Relaxed surfaces of MnBiPd6 (Fm-3m)

Miller indices refer to the conventional cell with roughly a = 8.0 Å. A slab's termination, or an adsorbate's site, needn't be the most stable one. Unless it was free, the lattice is the bulk crystal's, which may come from another functional.

A (111) slab (6 Bi, 6 Mn and 36 Pd atoms), relaxed in r2SCAN with the first 16 atoms held:
48
Lattice="5.6642 0 0 0 9.8106 0 0 0 26.0219" pbc="T T F"
Pd 0 1.635 11.855
Bi 2.832 1.635 11.855
Pd 1.416 4.088 11.855
Pd 4.248 4.088 11.855
Bi 0 6.54 11.855
Pd 2.832 6.54 11.855
Pd 1.416 8.993 11.855
Pd 4.248 8.993 11.855
Mn 0 0 14.167
Pd 2.832 0 14.167
Pd 1.416 2.453 14.167
Pd 4.248 2.453 14.167
Pd 0 4.905 14.167
Mn 2.832 4.905 14.167
Pd 1.416 7.358 14.167
Pd 4.248 7.358 14.167
Bi 0 0 7.174
Bi 2.832 4.906 7.174
Pd 1.405 2.459 7.323
Pd 4.259 2.459 7.323
Pd 0 4.891 7.326
Pd 1.427 7.365 7.323
Pd 4.237 7.365 7.323
Pd 2.832 9.797 7.326
Pd 1.404 0.811 9.545
Pd 4.26 0.811 9.545
Pd 2.832 3.283 9.545
Pd 1.428 5.717 9.545
Pd 4.236 5.717 9.545
Pd 0 8.188 9.545
Mn 0 3.269 9.56
Mn 2.832 8.175 9.56
Pd 1.415 0.816 16.451
Pd 4.249 0.816 16.451
Pd 2.832 3.268 16.455
Pd 1.417 5.722 16.451
Pd 4.247 5.722 16.451
Pd 0 8.173 16.455
Bi 0 3.27 16.556
Bi 2.832 8.176 16.556
Mn 2.832 1.62 18.667
Mn 0 6.526 18.667
Pd 0 1.613 18.784
Pd 1.438 4.1 18.784
Pd 4.226 4.1 18.784
Pd 2.832 6.519 18.784
Pd 1.394 9.005 18.784
Pd 4.27 9.005 18.784

A (311) slab (10 Bi, 10 Mn and 60 Pd atoms), relaxed in r2SCAN with the first 32 atoms held:
80
Lattice="9.8106 0 0 -3.2702 10.846 0 0 0 25.3284" pbc="T T F"
Pd 4.088 1.233 10.853
Pd 8.993 1.233 10.853
Bi 3.27 3.944 10.853
Pd 8.176 3.944 10.853
Pd 2.453 6.656 10.853
Pd 7.358 6.656 10.853
Bi 1.635 9.367 10.853
Pd 6.54 9.367 10.853
Pd 1.635 1.972 12.06
Mn 6.54 1.972 12.06
Pd 0.818 4.684 12.06
Pd 5.723 4.684 12.06
Pd 0 7.395 12.06
Mn 4.905 7.395 12.06
Pd -0.818 10.107 12.06
Pd 4.088 10.107 12.06
Bi 0 0 13.268
Pd 4.905 0 13.268
Pd -0.818 2.712 13.268
Pd 4.088 2.712 13.268
Bi -1.635 5.423 13.268
Pd 3.27 5.423 13.268
Pd -2.453 8.135 13.268
Pd 2.453 8.135 13.268
Pd 2.453 0.74 14.476
Pd 7.358 0.74 14.476
Mn 1.635 3.451 14.476
Pd 6.54 3.451 14.476
Pd 0.818 6.163 14.476
Pd 5.723 6.163 14.476
Mn 0 8.874 14.476
Pd 4.905 8.874 14.476
Pd 0.881 1.697 7.426
Pd 5.71 1.721 7.403
Pd 0.035 4.508 7.433
Pd -0.754 7.12 7.426
Pd 4.075 7.144 7.403
Pd -1.6 9.931 7.433
Mn 4.814 4.403 7.535
Mn 3.179 9.826 7.535
Bi 8.2 2.475 8.278
Bi 6.565 7.899 8.278
Pd 3.266 2.44 8.417
Pd 2.442 5.19 8.42
Pd 7.301 5.164 8.433
Pd 1.631 7.863 8.417
Pd 0.807 10.613 8.42
Pd 5.666 10.587 8.433
Mn 1.629 0.494 9.691
Pd 6.561 0.512 9.704
Pd 0.832 3.209 9.699
Pd 5.75 3.204 9.704
Mn -0.006 5.917 9.691
Pd 4.925 5.935 9.704
Pd -0.803 8.632 9.699
Pd 4.115 8.627 9.704
Pd 4.048 4.179 15.638
Pd 2.413 9.603 15.638
Pd 0.011 1.498 15.668
Bi 4.91 1.481 15.701
Pd -0.801 4.183 15.669
Pd -1.624 6.921 15.668
Bi 3.275 6.904 15.701
Pd -2.436 9.606 15.669
Mn 6.542 4.936 16.828
Mn 4.907 10.359 16.828
Pd 2.442 2.244 16.879
Pd 1.639 4.902 16.877
Pd 0.807 7.667 16.879
Pd 0.004 10.325 16.877
Pd 7.488 2.258 16.956
Pd 5.853 7.681 16.956
Pd 5.869 0.251 17.94
Pd 5.032 3.043 17.938
Pd 4.234 5.674 17.94
Pd 3.397 8.466 17.938
Pd 0.774 0.236 17.951
Pd -0.861 5.659 17.951
Bi 0.046 2.973 18.102
Bi -1.589 8.396 18.102

A (100) slab (4 Bi, 4 Mn and 24 Pd atoms, net moment 0.3 μB), relaxed in r2SCAN with the first 16 atoms held:
32
Lattice="5.6642 0 0 0 5.6642 0 0 0 28.4781" pbc="T T F"
Pd 1.416 1.416 11.235
Pd 4.248 1.416 11.235
Pd 1.416 4.248 11.235
Pd 4.248 4.248 11.235
Bi 0 0 13.238
Pd 2.832 0 13.238
Pd 0 2.832 13.238
Mn 2.832 2.832 13.238
Pd 1.416 1.416 15.24
Pd 4.248 1.416 15.24
Pd 1.416 4.248 15.24
Pd 4.248 4.248 15.24
Mn 0 0 17.243
Pd 2.832 0 17.243
Pd 0 2.832 17.243
Bi 2.832 2.832 17.243
Pd 1.369 1.369 7.311
Pd 4.296 1.369 7.311
Pd 1.369 4.296 7.311
Pd 4.296 4.296 7.311
Bi 2.832 2.832 9.139
Mn 0 0 9.226
Pd 2.832 0 9.269
Pd 0 2.832 9.269
Pd 1.397 1.397 19.252
Pd 4.267 1.397 19.252
Pd 1.397 4.267 19.252
Pd 4.267 4.267 19.252
Mn 2.832 2.832 21.015
Pd 2.832 0 21.185
Pd 0 2.832 21.185
Bi 0 0 21.355

A (221) slab (8 Bi, 8 Mn and 48 Pd atoms, net moment 0.2 μB), relaxed in r2SCAN with the first 24 atoms held:
64
Lattice="5.6642 0 0 0 16.9925 0 0 0 24.4729" pbc="T T F"
Pd 0 4.72 10.568
Bi 2.832 4.72 10.568
Mn 0 13.216 10.568
Pd 2.832 13.216 10.568
Pd 1.416 2.36 11.235
Pd 4.248 2.36 11.235
Pd 1.416 10.856 11.235
Pd 4.248 10.856 11.235
Bi 0 0 11.903
Pd 2.832 0 11.903
Pd 0 8.496 11.903
Mn 2.832 8.496 11.903
Pd 1.416 6.136 12.57
Pd 4.248 6.136 12.57
Pd 1.416 14.632 12.57
Pd 4.248 14.632 12.57
Mn 0 3.776 13.238
Pd 2.832 3.776 13.238
Pd 0 12.272 13.238
Bi 2.832 12.272 13.238
Pd 1.416 1.416 13.905
Pd 4.248 1.416 13.905
Pd 1.416 9.912 13.905
Pd 4.248 9.912 13.905
Pd 1.426 7.79 7.363
Pd 4.239 7.79 7.363
Pd 1.414 16.592 7.423
Pd 4.25 16.592 7.423
Bi 2.832 14.211 7.837
Pd 2.832 5.543 7.983
Mn 0 5.629 8.038
Pd 0 14.195 8.003
Pd 1.396 3.251 8.569
Pd 4.268 3.251 8.569
Pd 1.412 11.877 8.638
Pd 4.252 11.877 8.638
Bi 0 9.493 9.054
Pd 0 0.995 9.249
Mn 2.832 0.975 9.234
Pd 2.832 9.47 9.244
Pd 1.431 15.57 9.939
Pd 4.233 15.57 9.939
Pd 1.414 7.114 9.965
Pd 4.25 7.114 9.965
Pd 2.832 7.546 14.511
Mn 2.832 16.045 14.533
Bi 0 7.579 14.597
Pd 0 16 14.56
Pd 1.421 5.16 15.274
Pd 4.243 5.16 15.274
Pd 1.396 13.625 15.284
Pd 4.268 13.625 15.284
Pd 0 2.815 15.833
Mn 0 11.274 15.815
Pd 2.832 11.322 15.927
Bi 2.832 2.864 15.963
Pd 1.421 0.454 16.473
Pd 4.243 0.454 16.473
Pd 1.434 9.029 16.561
Pd 4.23 9.029 16.561
Mn 2.832 6.769 16.994
Pd 0 6.679 17.138
Pd 2.832 15.147 17.053
Bi 0 15.134 17.19

A (211) slab (8 Bi, 8 Mn and 48 Pd atoms, net moment 0.2 μB), relaxed in r2SCAN with the first 20 atoms held:
64
Lattice="5.6642 0 0 0 13.8743 0 0 0 27.5408" pbc="T T F"
Pd 1.416 2.312 12.135
Pd 4.248 2.312 12.135
Pd 1.416 9.25 12.135
Pd 4.248 9.25 12.135
Mn 0 4.625 12.953
Pd 2.832 4.625 12.953
Bi 0 11.562 12.953
Pd 2.832 11.562 12.953
Pd 1.416 0 13.77
Pd 4.248 0 13.77
Pd 1.416 6.937 13.77
Pd 4.248 6.937 13.77
Pd 0 2.312 14.588
Bi 2.832 2.312 14.588
Pd 0 9.25 14.588
Mn 2.832 9.25 14.588
Pd 1.416 4.625 15.406
Pd 4.248 4.625 15.406
Pd 1.416 11.562 15.406
Pd 4.248 11.562 15.406
Pd 1.378 9.243 7.433
Pd 4.286 9.243 7.433
Bi 2.832 11.538 8.007
Pd 0 11.557 8.149
Pd 0 4.676 8.207
Mn 2.832 4.786 8.337
Pd 1.392 6.951 8.84
Pd 4.272 6.951 8.84
Pd 1.445 13.847 8.955
Pd 4.219 13.847 8.955
Bi 0 2.267 9.493
Pd 2.832 2.326 9.681
Pd 2.832 9.244 9.737
Mn 0 9.259 9.728
Pd 1.433 11.571 10.512
Pd 4.232 11.571 10.512
Pd 1.406 4.594 10.558
Pd 4.259 4.594 10.558
Pd 0 0.032 11.332
Mn 2.832 0.013 11.337
Pd 0 6.928 11.334
Bi 2.832 6.919 11.294
Mn 0 -0.001 16.225
Pd 2.832 6.933 16.208
Pd 2.832 13.869 16.221
Bi 0 6.927 16.262
Pd 1.401 2.315 17.031
Pd 4.263 2.315 17.031
Pd 1.421 9.256 17.008
Pd 4.243 9.256 17.008
Mn 2.832 4.631 17.814
Pd 0 11.604 17.797
Pd 0 4.565 17.946
Bi 2.832 11.538 17.901
Pd 1.392 0.001 18.656
Pd 4.272 0.001 18.656
Pd 1.424 6.869 18.656
Pd 4.24 6.869 18.656
Pd 2.832 2.339 19.336
Mn 0 9.168 19.336
Pd 2.832 9.059 19.441
Bi 0 2.282 19.485
Pd 1.374 11.3 20.168
Pd 4.291 11.3 20.168

A (221) slab (8 Bi, 8 Mn and 48 Pd atoms), relaxed in r2SCAN with the first 20 atoms held:
64
Lattice="5.6642 0 0 0 16.9925 0 0 0 25.1404" pbc="T T F"
Pd 1.416 3.304 11.235
Pd 4.248 3.304 11.235
Pd 1.416 11.8 11.235
Pd 4.248 11.8 11.235
Pd 0 0.944 11.903
Mn 2.832 0.944 11.903
Bi 0 9.44 11.903
Pd 2.832 9.44 11.903
Pd 1.416 7.08 12.57
Pd 4.248 7.08 12.57
Pd 1.416 15.576 12.57
Pd 4.248 15.576 12.57
Pd 0 4.72 13.238
Bi 2.832 4.72 13.238
Mn 0 13.216 13.238
Pd 2.832 13.216 13.238
Pd 1.416 2.36 13.905
Pd 4.248 2.36 13.905
Pd 1.416 10.856 13.905
Pd 4.248 10.856 13.905
Pd 1.428 0.21 7.351
Pd 4.236 0.21 7.351
Bi 2.832 6.575 7.947
Mn 0 15.048 8.046
Pd 2.832 14.955 7.953
Pd 0 6.574 8.098
Pd 1.389 12.679 8.579
Pd 4.275 12.679 8.579
Pd 1.411 4.273 8.665
Pd 4.253 4.273 8.665
Bi 0 1.86 9.068
Pd 2.832 1.897 9.246
Pd 0 10.389 9.225
Mn 2.832 10.44 9.316
Pd 1.439 8.09 9.859
Pd 4.225 8.09 9.859
Pd 1.42 16.527 9.963
Pd 4.244 16.527 9.963
Bi 2.832 14.131 10.537
Mn 0 5.655 10.609
Pd 2.832 5.716 10.581
Pd 0 14.151 10.607
Pd 2.832 0.008 14.516
Bi 0 0.011 14.606
Pd 0 8.473 14.567
Mn 2.832 8.497 14.561
Pd 1.406 6.138 15.205
Pd 4.258 6.138 15.205
Pd 1.429 14.587 15.27
Pd 4.235 14.587 15.27
Pd 0 12.248 15.831
Pd 2.832 3.721 15.906
Mn 0 3.751 15.902
Bi 2.832 12.241 15.968
Pd 1.42 9.851 16.487
Pd 4.244 9.851 16.487
Pd 1.428 1.467 16.581
Pd 4.236 1.467 16.581
Mn 2.832 16.202 16.991
Pd 2.832 7.534 17.136
Pd 0 16.099 17.14
Bi 0 7.509 17.296
Pd 1.416 5.131 17.72
Pd 4.248 5.131 17.72

A (211) slab (8 Bi, 8 Mn and 48 Pd atoms, net moment 0.1 μB), relaxed in r2SCAN with the first 24 atoms held:
64
Lattice="5.6642 0 0 0 13.8743 0 0 0 26.7233" pbc="T T F"
Pd 0 2.312 11.318
Bi 2.832 2.312 11.318
Pd 0 9.25 11.318
Mn 2.832 9.25 11.318
Pd 1.416 4.625 12.135
Pd 4.248 4.625 12.135
Pd 1.416 11.562 12.135
Pd 4.248 11.562 12.135
Mn 0 0 12.953
Pd 2.832 0 12.953
Bi 0 6.937 12.953
Pd 2.832 6.937 12.953
Pd 1.416 2.312 13.77
Pd 4.248 2.312 13.77
Pd 1.416 9.25 13.77
Pd 4.248 9.25 13.77
Pd 0 4.625 14.588
Mn 2.832 4.625 14.588
Pd 0 11.562 14.588
Bi 2.832 11.562 14.588
Pd 1.416 0 15.406
Pd 4.248 0 15.406
Pd 1.416 6.937 15.406
Pd 4.248 6.937 15.406
Pd 1.376 4.61 7.438
Pd 4.288 4.61 7.438
Pd 1.464 11.767 7.358
Pd 4.2 11.767 7.358
Bi 2.832 6.915 7.988
Pd 0 0.112 8.099
Pd 0 6.93 8.132
Mn 2.832 0.049 8.194
Pd 1.407 2.309 8.833
Pd 4.258 2.309 8.833
Pd 1.441 9.24 8.872
Pd 4.223 9.24 8.872
Bi 0 11.544 9.631
Mn 0 4.627 9.723
Pd 2.832 4.611 9.737
Pd 2.832 11.526 9.747
Pd 1.436 6.955 10.49
Pd 4.228 6.955 10.49
Pd 1.41 13.871 10.532
Pd 4.255 13.871 10.532
Bi 0 2.3 16.247
Pd 2.832 2.314 16.207
Mn 0 9.228 16.187
Pd 2.832 9.219 16.206
Pd 1.421 4.653 16.978
Pd 4.243 4.653 16.978
Pd 1.405 11.57 17.012
Pd 4.259 11.57 17.012
Mn 2.832 13.866 17.807
Pd 0 6.924 17.867
Pd 0 13.805 17.947
Bi 2.832 6.919 18.05
Pd 1.431 2.219 18.644
Pd 4.233 2.219 18.644
Pd 1.389 9.262 18.561
Pd 4.276 9.262 18.561
Mn 0 4.42 19.185
Pd 2.832 4.479 19.32
Pd 2.832 11.574 19.324
Bi 0 11.523 19.466
